Relaxed structures from a DFT study of SiH2I2 adsorbed on Si-terminated tetragonal MoSi2(112) precovered with 12.1 O per nm²

They can include metastable forms and reference structures, such as a clean host or a free molecule. Learned potentials proposed many of the starting structures, and made any amorphous part.

A slab (H2I2Mo24O15Si61), relaxed in rev-vdW-DF2 with the first 48 atoms held:
104
Lattice="12.8556 0 0 -3.222 9.6417 0 0 0 27.5" pbc="T T F"
Si 3.178 3.18 6
Si 9.606 3.18 6
Si -0.039 6.394 6
Si 6.389 6.394 6
Si 3.172 9.608 6
Si 9.6 9.608 6
Si 5.609 2.397 6.673
Si 12.036 2.397 6.673
Si 2.392 5.611 6.673
Si 8.82 5.611 6.673
Si -0.825 8.825 6.673
Si 5.603 8.825 6.673
Mo 1.581 1.583 7.321
Mo 8.009 1.583 7.321
Mo 4.793 4.797 7.321
Mo 11.22 4.797 7.321
Mo 1.576 8.011 7.321
Mo 8.004 8.011 7.321
Si 3.982 0.769 7.968
Si 10.41 0.769 7.968
Si 0.765 3.983 7.968
Si 7.193 3.983 7.968
Si 3.977 7.197 7.968
Si 10.404 7.197 7.968
Si 3.196 3.199 8.641
Si 9.624 3.199 8.641
Si -0.02 6.413 8.641
Si 6.407 6.413 8.641
Si 3.191 9.627 8.641
Si 9.619 9.627 8.641
Mo 5.597 2.385 9.289
Mo 12.024 2.385 9.289
Mo 2.38 5.599 9.289
Mo 8.808 5.599 9.289
Mo -0.836 8.813 9.289
Mo 5.591 8.813 9.289
Si 1.57 1.571 9.937
Si 7.997 1.571 9.937
Si 4.781 4.785 9.937
Si 11.209 4.785 9.937
Si 1.564 7.999 9.937
Si 7.992 7.999 9.937
Si 4 0.787 10.609
Si 10.428 0.787 10.609
Si 0.784 4.001 10.609
Si 7.212 4.001 10.609
Si 3.995 7.215 10.609
Si 10.423 7.215 10.609
Mo 3.197 3.197 11.186
Mo 9.611 3.18 11.218
Mo -0.021 6.422 11.197
Mo 6.39 6.413 11.188
Mo 9.611 9.622 11.216
Mo 3.192 9.621 11.26
Si 5.588 8.8 11.938
Si 5.567 2.44 11.996
Si 12.019 2.377 12.021
Si 2.421 5.565 11.978
Si 8.775 5.612 11.99
Si -0.817 8.808 12.147
Si 1.693 1.675 12.524
Si -1.537 4.86 12.493
Si 4.869 4.91 12.528
Si 8.099 8.041 12.529
Si 8.097 1.622 12.576
Si 1.627 8.099 12.554
Mo 0.827 3.987 13.108
Mo 7.202 4.018 13.111
Mo 10.405 7.168 13.113
Mo 10.433 0.718 13.209
Mo 4.053 0.82 13.216
Mo 3.944 7.252 13.212
Si 6.274 0.633 14.274
Si 5.76 8.717 14.432
Si 2.21 5.82 14.535
Si -2.769 9.057 14.538
O 12.312 0.774 14.648
Si 10.103 2.701 14.601
O 9.107 4.026 14.734
O 0.505 5.532 14.685
O 4.059 8.984 14.768
Si -0.007 2.436 14.938
O 3.965 2.655 14.862
O 5.664 7.064 14.885
Si 5.62 3.212 14.964
Si 2.42 3.369 15.03
Si 6.611 5.622 15.015
Si 9.49 5.738 15.013
Si -0.868 6.527 14.973
Si -0.067 9.251 15.234
O 6.379 1.794 15.495
O 11.4 2.97 15.602
O 0.096 7.684 15.738
O -1.658 9.528 15.658
O 2.792 4.831 15.763
O 8.034 6.12 15.751
O 1.31 2.53 15.99
O 5.771 4.524 16.003
O 10.857 5.8 16.008
H 2.761 7.747 16.759
I 4.045 0.476 17.839
Si 2.178 8.008 18.1
I 0.836 6.149 18.884
H 3.196 8.38 19.114

A slab (H2I2Mo24O15Si61), relaxed in rev-vdW-DF2 with the first 48 atoms held:
104
Lattice="12.8556 0 0 -3.222 9.6417 0 0 0 27.5" pbc="T T F"
Si 3.178 3.18 6
Si 9.606 3.18 6
Si -0.039 6.394 6
Si 6.389 6.394 6
Si 3.172 9.608 6
Si 9.6 9.608 6
Si 5.609 2.397 6.673
Si 12.036 2.397 6.673
Si 2.392 5.611 6.673
Si 8.82 5.611 6.673
Si -0.825 8.825 6.673
Si 5.603 8.825 6.673
Mo 1.581 1.583 7.321
Mo 8.009 1.583 7.321
Mo 4.793 4.797 7.321
Mo 11.22 4.797 7.321
Mo 1.576 8.011 7.321
Mo 8.004 8.011 7.321
Si 3.982 0.769 7.968
Si 10.41 0.769 7.968
Si 0.765 3.983 7.968
Si 7.193 3.983 7.968
Si 3.977 7.197 7.968
Si 10.404 7.197 7.968
Si 3.196 3.199 8.641
Si 9.624 3.199 8.641
Si -0.02 6.413 8.641
Si 6.407 6.413 8.641
Si 3.191 9.627 8.641
Si 9.619 9.627 8.641
Mo 5.597 2.385 9.289
Mo 12.024 2.385 9.289
Mo 2.38 5.599 9.289
Mo 8.808 5.599 9.289
Mo -0.836 8.813 9.289
Mo 5.591 8.813 9.289
Si 1.57 1.571 9.937
Si 7.997 1.571 9.937
Si 4.781 4.785 9.937
Si 11.209 4.785 9.937
Si 1.564 7.999 9.937
Si 7.992 7.999 9.937
Si 4 0.787 10.609
Si 10.428 0.787 10.609
Si 0.784 4.001 10.609
Si 7.212 4.001 10.609
Si 3.995 7.215 10.609
Si 10.423 7.215 10.609
Mo 3.197 3.197 11.185
Mo 9.61 3.179 11.219
Mo -0.021 6.423 11.196
Mo 6.391 6.413 11.188
Mo 9.611 9.623 11.216
Mo 3.192 9.62 11.257
Si 5.588 8.8 11.938
Si 5.568 2.438 11.993
Si 12.018 2.377 12.021
Si 2.423 5.566 11.981
Si 8.776 5.613 11.993
Si -0.816 8.81 12.147
Si 1.694 1.677 12.524
Si -1.539 4.863 12.493
Si 4.87 4.91 12.528
Si 8.101 8.041 12.53
Si 8.095 1.62 12.584
Si 1.628 8.099 12.552
Mo 0.824 3.991 13.104
Mo 7.203 4.014 13.111
Mo 10.407 7.171 13.116
Mo 10.434 0.715 13.21
Mo 4.054 0.821 13.214
Mo 3.945 7.252 13.212
Si 6.275 0.632 14.279
Si 5.758 8.715 14.437
Si 2.21 5.831 14.548
Si -2.756 9.058 14.546
Si 10.102 2.698 14.597
O 12.32 0.773 14.651
O 9.107 4.024 14.73
O 0.507 5.539 14.681
O 3.964 2.665 14.829
O 4.058 8.982 14.77
Si -0.011 2.44 14.925
O 5.67 7.061 14.881
Si 5.622 3.209 14.961
Si 2.42 3.372 15.018
Si 6.615 5.619 15.015
Si 9.493 5.735 15.008
Si -0.861 6.535 14.98
Si -0.049 9.249 15.24
O 6.344 1.777 15.523
O 11.397 2.966 15.601
O -1.646 9.53 15.671
O 2.79 4.827 15.762
O 8.039 6.115 15.753
O 0.101 7.686 15.759
O 1.306 2.534 15.976
O 5.773 4.52 16.001
O 10.861 5.789 16.003
I 4.106 0.676 17.744
H 0.968 1.359 18.261
Si 1.906 0.444 18.949
I -2.135 7.803 18.944
H 2.252 0.871 20.329

A slab (H2I2Mo24O15Si61), relaxed in rev-vdW-DF2 with the first 48 atoms held:
104
Lattice="12.8556 0 0 -3.222 9.6417 0 0 0 27.5" pbc="T T F"
Si 3.178 3.18 6
Si 9.606 3.18 6
Si -0.039 6.394 6
Si 6.389 6.394 6
Si 3.172 9.608 6
Si 9.6 9.608 6
Si 5.609 2.397 6.673
Si 12.036 2.397 6.673
Si 2.392 5.611 6.673
Si 8.82 5.611 6.673
Si -0.825 8.825 6.673
Si 5.603 8.825 6.673
Mo 1.581 1.583 7.321
Mo 8.009 1.583 7.321
Mo 4.793 4.797 7.321
Mo 11.22 4.797 7.321
Mo 1.576 8.011 7.321
Mo 8.004 8.011 7.321
Si 3.982 0.769 7.968
Si 10.41 0.769 7.968
Si 0.765 3.983 7.968
Si 7.193 3.983 7.968
Si 3.977 7.197 7.968
Si 10.404 7.197 7.968
Si 3.196 3.199 8.641
Si 9.624 3.199 8.641
Si -0.02 6.413 8.641
Si 6.407 6.413 8.641
Si 3.191 9.627 8.641
Si 9.619 9.627 8.641
Mo 5.597 2.385 9.289
Mo 12.024 2.385 9.289
Mo 2.38 5.599 9.289
Mo 8.808 5.599 9.289
Mo -0.836 8.813 9.289
Mo 5.591 8.813 9.289
Si 1.57 1.571 9.937
Si 7.997 1.571 9.937
Si 4.781 4.785 9.937
Si 11.209 4.785 9.937
Si 1.564 7.999 9.937
Si 7.992 7.999 9.937
Si 4 0.787 10.609
Si 10.428 0.787 10.609
Si 0.784 4.001 10.609
Si 7.212 4.001 10.609
Si 3.995 7.215 10.609
Si 10.423 7.215 10.609
Mo 3.197 3.195 11.186
Mo 9.61 3.185 11.214
Mo -0.023 6.424 11.195
Mo 6.392 6.414 11.188
Mo 9.616 9.622 11.223
Mo 3.19 9.622 11.252
Si 5.58 2.436 11.99
Si 12.011 2.379 12.028
Si 2.421 5.562 11.988
Si 8.778 5.616 11.995
Si 5.579 8.801 11.958
Si -0.817 8.805 12.117
Si 1.688 1.677 12.524
Si -1.537 4.866 12.495
Si 4.867 4.908 12.527
Si 8.093 8.044 12.528
Si 1.636 8.085 12.535
Si 8.088 1.629 12.571
Mo 0.822 3.986 13.109
Mo 7.197 4.016 13.109
Mo 10.409 7.183 13.13
Mo 10.415 0.723 13.199
Mo 4.055 0.809 13.199
Mo 3.948 7.246 13.21
Si 6.216 0.586 14.347
Si 5.772 8.726 14.507
Si -2.845 9.07 14.548
Si 10.046 2.684 14.628
Si 2.213 5.815 14.558
O 12.25 0.786 14.667
O 9.086 4.046 14.704
O 0.503 5.527 14.7
O 5.657 7.045 14.844
O 4.056 8.976 14.786
Si -0.043 2.45 14.935
O 3.949 2.643 14.856
Si 5.603 3.193 14.966
Si 2.404 3.353 15.043
Si 6.602 5.608 15.001
Si 9.478 5.747 15.011
Si -0.873 6.503 15.004
Si -0.204 9.114 14.962
O 6.332 1.764 15.542
O 11.364 2.984 15.595
O -1.675 9.551 15.614
O 2.786 4.812 15.773
O 8.018 6.123 15.752
O 0.074 7.695 15.755
O 1.267 2.538 15.989
O 5.774 4.508 15.999
O 10.836 5.787 16.023
H 8.893 2.083 16.354
I 6.655 8.987 17.578
Si 8.913 1.621 17.788
H 7.547 1.5 18.352
I 10.291 3.119 19.097

A slab (H2I2Mo24O15Si61), relaxed in rev-vdW-DF2 with the first 48 atoms held:
104
Lattice="12.8556 0 0 -3.222 9.6417 0 0 0 27.5" pbc="T T F"
Si 3.178 3.18 6
Si 9.606 3.18 6
Si -0.039 6.394 6
Si 6.389 6.394 6
Si 3.172 9.608 6
Si 9.6 9.608 6
Si 5.609 2.397 6.673
Si 12.036 2.397 6.673
Si 2.392 5.611 6.673
Si 8.82 5.611 6.673
Si -0.825 8.825 6.673
Si 5.603 8.825 6.673
Mo 1.581 1.583 7.321
Mo 8.009 1.583 7.321
Mo 4.793 4.797 7.321
Mo 11.22 4.797 7.321
Mo 1.576 8.011 7.321
Mo 8.004 8.011 7.321
Si 3.982 0.769 7.968
Si 10.41 0.769 7.968
Si 0.765 3.983 7.968
Si 7.193 3.983 7.968
Si 3.977 7.197 7.968
Si 10.404 7.197 7.968
Si 3.196 3.199 8.641
Si 9.624 3.199 8.641
Si -0.02 6.413 8.641
Si 6.407 6.413 8.641
Si 3.191 9.627 8.641
Si 9.619 9.627 8.641
Mo 5.597 2.385 9.289
Mo 12.024 2.385 9.289
Mo 2.38 5.599 9.289
Mo 8.808 5.599 9.289
Mo -0.836 8.813 9.289
Mo 5.591 8.813 9.289
Si 1.57 1.571 9.937
Si 7.997 1.571 9.937
Si 4.781 4.785 9.937
Si 11.209 4.785 9.937
Si 1.564 7.999 9.937
Si 7.992 7.999 9.937
Si 4 0.787 10.609
Si 10.428 0.787 10.609
Si 0.784 4.001 10.609
Si 7.212 4.001 10.609
Si 3.995 7.215 10.609
Si 10.423 7.215 10.609
Mo 3.197 3.194 11.187
Mo 9.611 3.186 11.212
Mo -0.023 6.423 11.195
Mo 6.392 6.414 11.188
Mo 9.616 9.622 11.223
Mo 3.19 9.622 11.253
Si 5.581 2.435 11.993
Si 12.009 2.379 12.027
Si 2.421 5.561 11.988
Si 8.779 5.617 11.993
Si 5.578 8.801 11.957
Si -0.817 8.804 12.117
Si 1.687 1.677 12.524
Si -1.537 4.866 12.495
Si 4.867 4.908 12.526
Si 8.092 8.045 12.528
Si 1.635 8.083 12.534
Si 8.089 1.633 12.564
Mo 0.82 3.986 13.111
Mo 7.198 4.018 13.108
Mo 10.408 7.183 13.131
Mo 10.413 0.725 13.2
Mo 4.053 0.806 13.201
Mo 3.947 7.244 13.211
Si 6.2 0.568 14.363
Si 5.77 8.725 14.5
Si -2.848 9.068 14.55
Si 10.048 2.682 14.634
Si 2.213 5.812 14.559
O 12.249 0.787 14.664
O 9.089 4.043 14.707
O 0.503 5.527 14.701
O 5.657 7.045 14.846
O 4.055 8.971 14.79
Si -0.042 2.449 14.937
O 3.95 2.64 14.856
Si 5.605 3.194 14.963
Si 2.406 3.35 15.043
Si 6.602 5.608 15.001
Si 9.478 5.745 15.009
Si -0.873 6.501 15.005
Si -0.211 9.112 14.962
O 6.34 1.766 15.528
O 11.365 2.974 15.611
O -1.68 9.547 15.618
O 2.787 4.809 15.773
O 8.018 6.12 15.754
O 0.072 7.694 15.756
O 1.27 2.534 15.988
O 5.771 4.509 15.997
O 10.835 5.782 16.023
H 8.904 2.08 16.413
I 6.794 8.977 17.55
Si 9.215 1.664 17.827
H 10.313 2.469 18.414
I 7.193 1.814 19.159

A slab (H2I2Mo24O15Si61), relaxed in rev-vdW-DF2 with the first 48 atoms held:
104
Lattice="12.8556 0 0 -3.222 9.6417 0 0 0 27.5" pbc="T T F"
Si 3.178 3.18 6
Si 9.606 3.18 6
Si -0.039 6.394 6
Si 6.389 6.394 6
Si 3.172 9.608 6
Si 9.6 9.608 6
Si 5.609 2.397 6.673
Si 12.036 2.397 6.673
Si 2.392 5.611 6.673
Si 8.82 5.611 6.673
Si -0.825 8.825 6.673
Si 5.603 8.825 6.673
Mo 1.581 1.583 7.321
Mo 8.009 1.583 7.321
Mo 4.793 4.797 7.321
Mo 11.22 4.797 7.321
Mo 1.576 8.011 7.321
Mo 8.004 8.011 7.321
Si 3.982 0.769 7.968
Si 10.41 0.769 7.968
Si 0.765 3.983 7.968
Si 7.193 3.983 7.968
Si 3.977 7.197 7.968
Si 10.404 7.197 7.968
Si 3.196 3.199 8.641
Si 9.624 3.199 8.641
Si -0.02 6.413 8.641
Si 6.407 6.413 8.641
Si 3.191 9.627 8.641
Si 9.619 9.627 8.641
Mo 5.597 2.385 9.289
Mo 12.024 2.385 9.289
Mo 2.38 5.599 9.289
Mo 8.808 5.599 9.289
Mo -0.836 8.813 9.289
Mo 5.591 8.813 9.289
Si 1.57 1.571 9.937
Si 7.997 1.571 9.937
Si 4.781 4.785 9.937
Si 11.209 4.785 9.937
Si 1.564 7.999 9.937
Si 7.992 7.999 9.937
Si 4 0.787 10.609
Si 10.428 0.787 10.609
Si 0.784 4.001 10.609
Si 7.212 4.001 10.609
Si 3.995 7.215 10.609
Si 10.423 7.215 10.609
Mo 3.197 3.197 11.185
Mo 9.61 3.18 11.219
Mo -0.021 6.423 11.196
Mo 6.391 6.413 11.189
Mo 9.612 9.623 11.219
Mo 3.192 9.62 11.252
Si 5.586 8.801 11.938
Si 5.573 2.442 11.989
Si 12.017 2.378 12.024
Si 2.422 5.562 11.986
Si 8.775 5.612 11.997
Si -0.818 8.807 12.134
Si 1.691 1.678 12.523
Si -1.537 4.863 12.495
Si 4.869 4.909 12.53
Si 8.099 8.042 12.529
Si 1.631 8.094 12.545
Si 8.093 1.622 12.581
Mo 0.824 3.989 13.111
Mo 7.199 4.014 13.115
Mo 10.407 7.173 13.12
Mo 10.429 0.719 13.21
Mo 4.055 0.818 13.193
Mo 3.945 7.251 13.211
Si 6.259 0.627 14.291
Si 5.756 8.719 14.437
Si -2.787 9.065 14.542
Si 10.094 2.703 14.601
Si 2.211 5.827 14.556
O 12.296 0.78 14.658
O 9.098 4.028 14.734
O 0.505 5.537 14.692
O 4.054 8.981 14.756
Si -0.017 2.442 14.942
O 3.954 2.65 14.859
O 5.661 7.064 14.882
Si 5.611 3.203 14.977
Si 2.414 3.367 15.041
Si 6.606 5.621 15.014
Si 9.486 5.739 15.017
Si -0.869 6.524 14.99
Si -0.099 9.207 15.119
O 6.335 1.769 15.53
O 11.389 2.979 15.599
O -1.65 9.545 15.638
O 2.789 4.827 15.774
O 8.029 6.122 15.75
O 0.084 7.693 15.761
O 1.297 2.532 15.994
O 5.766 4.524 16.004
O 10.85 5.8 16.017
H 3.923 0.403 16.549
Si 4.143 0.138 18.059
I 2.829 8.274 18.165
H -0.303 9.145 18.605
I 4.51 2.359 18.959

A slab (H2I2Mo24O15Si61), relaxed in rev-vdW-DF2 with the first 48 atoms held:
104
Lattice="12.8556 0 0 -3.222 9.6417 0 0 0 27.5" pbc="T T F"
Si 3.178 3.18 6
Si 9.606 3.18 6
Si -0.039 6.394 6
Si 6.389 6.394 6
Si 3.172 9.608 6
Si 9.6 9.608 6
Si 5.609 2.397 6.673
Si 12.036 2.397 6.673
Si 2.392 5.611 6.673
Si 8.82 5.611 6.673
Si -0.825 8.825 6.673
Si 5.603 8.825 6.673
Mo 1.581 1.583 7.321
Mo 8.009 1.583 7.321
Mo 4.793 4.797 7.321
Mo 11.22 4.797 7.321
Mo 1.576 8.011 7.321
Mo 8.004 8.011 7.321
Si 3.982 0.769 7.968
Si 10.41 0.769 7.968
Si 0.765 3.983 7.968
Si 7.193 3.983 7.968
Si 3.977 7.197 7.968
Si 10.404 7.197 7.968
Si 3.196 3.199 8.641
Si 9.624 3.199 8.641
Si -0.02 6.413 8.641
Si 6.407 6.413 8.641
Si 3.191 9.627 8.641
Si 9.619 9.627 8.641
Mo 5.597 2.385 9.289
Mo 12.024 2.385 9.289
Mo 2.38 5.599 9.289
Mo 8.808 5.599 9.289
Mo -0.836 8.813 9.289
Mo 5.591 8.813 9.289
Si 1.57 1.571 9.937
Si 7.997 1.571 9.937
Si 4.781 4.785 9.937
Si 11.209 4.785 9.937
Si 1.564 7.999 9.937
Si 7.992 7.999 9.937
Si 4 0.787 10.609
Si 10.428 0.787 10.609
Si 0.784 4.001 10.609
Si 7.212 4.001 10.609
Si 3.995 7.215 10.609
Si 10.423 7.215 10.609
Mo 3.198 3.194 11.187
Mo 9.613 3.186 11.215
Mo -0.023 6.423 11.196
Mo 6.39 6.414 11.189
Mo 3.189 9.621 11.245
Mo 9.614 9.622 11.222
Si 5.575 8.805 11.941
Si 5.584 2.432 11.995
Si 12.014 2.377 12.023
Si 2.421 5.559 11.994
Si 8.777 5.613 11.997
Si -0.82 8.804 12.122
Si 1.687 1.676 12.523
Si -1.539 4.866 12.496
Si 4.867 4.909 12.529
Si 8.094 8.044 12.527
Si 1.634 8.088 12.531
Si 8.088 1.637 12.559
Mo 0.82 3.984 13.108
Mo 7.194 4.02 13.114
Mo 10.407 7.179 13.128
Mo 10.415 0.725 13.209
Mo 4.052 0.81 13.203
Mo 3.943 7.249 13.213
Si 6.177 0.578 14.394
Si 5.751 8.72 14.435
Si 10.075 2.708 14.597
Si 2.213 5.832 14.583
Si -2.844 9.062 14.553
O 12.256 0.784 14.664
O 9.077 4.031 14.729
O 0.507 5.525 14.699
O 3.955 2.638 14.844
O 4.045 8.983 14.764
Si -0.036 2.444 14.94
O 5.652 7.064 14.868
Si 5.607 3.202 14.974
Si 2.407 3.34 15.023
Si 6.592 5.622 15.017
Si 9.469 5.74 15.015
Si -0.876 6.497 15.003
Si -0.204 9.12 14.973
O 6.334 1.774 15.549
O 11.371 2.99 15.593
O -1.678 9.542 15.62
O 8.014 6.127 15.748
O 0.071 7.692 15.742
O 2.789 4.793 15.763
O 1.283 2.519 15.978
O 5.751 4.523 16.002
O 10.83 5.784 16.019
I 3.231 7.729 17.802
H 3.511 4.56 18.468
I 0.291 5.091 18.678
Si 2.649 5.646 18.994
H 2.892 5.902 20.437
